Relaxed crystal structures

ScNbO4 (I41md), relaxed in HSE06:
{"group": "I4_1md", "cell": {"a": 6.725, "c": 6.263}, "sites": [["Sc", "4a", 0, 0, 0], ["Nb", "4a", 0, 0, 0.4896], ["O", "8b", 0, 0.1918, 0.2687], ["O", "8b", 0, 0.1977, 0.7398]]}

ScNbO4 (P21/c), relaxed in HSE06:
{"group": "P2_1/c", "cell": {"a": 5.69, "b": 4.772, "c": 5.672, "beta": 113.14}, "sites": [["Sc", "2d", 0.5, 0, 0.5], ["Nb", "2a", 0, 0, 0], ["O", "4e", 0.8621, 0.294, 0.169], ["O", "4e", 0.3305, 0.3185, 0.6352]]}

ScNbO4 (I41/a), relaxed in HSE06:
{"group": "I4_1/a", "origin": 2, "cell": {"a": 9.512, "c": 6.259}, "sites": [["Nb", "8c", 0, 0, 0], ["Sc", "8d", 0, 0, 0.5], ["O", "16f", 0.1532, 0.1473, 0.0158], ["O", "16f", 0.1519, 0.1597, 0.483]]}

ScNbO4 (I41), relaxed in HSE06:
{"group": "I4_1", "cell": {"a": 9.535, "c": 6.266}, "sites": [["Sc", "8b", 0.0009, 0.2484, 0], ["Nb", "8b", 0.0023, 0.7649, 0.4909], ["O", "8b", 0.0892, 0.6526, 0.2701], ["O", "8b", 0.0916, 0.1527, 0.7347], ["O", "8b", 0.1019, 0.6537, 0.7395], ["O", "8b", 0.1026, 0.1517, 0.2672]]}

ScNbO4 (Pnc2), relaxed in HSE06:
{"group": "Pnc2", "cell": {"a": 5.098, "b": 4.796, "c": 5.697}, "sites": [["Nb", "2a", 0, 0, 0.177], ["Sc", "2b", 0.5, 0, 0.8132], ["O", "4c", 0.1614, 0.2604, 0.3755], ["O", "4c", 0.6895, 0.21, 0.0974]]}

ScNbO4 (P21), relaxed in HSE06:
{"group": "P2_1", "cell": {"a": 5.689, "b": 4.78, "c": 5.692, "beta": 113.24}, "sites": [["Sc", "2a", 0.4991, 0, 0.2469], ["Nb", "2a", 0.9884, 0.0249, 0.744], ["O", "2a", 0.8617, 0.2949, 0.9178], ["O", "2a", 0.1397, 0.7061, 0.5817], ["O", "2a", 0.328, 0.3162, 0.3852], ["O", "2a", 0.6682, 0.6786, 0.1149]]}
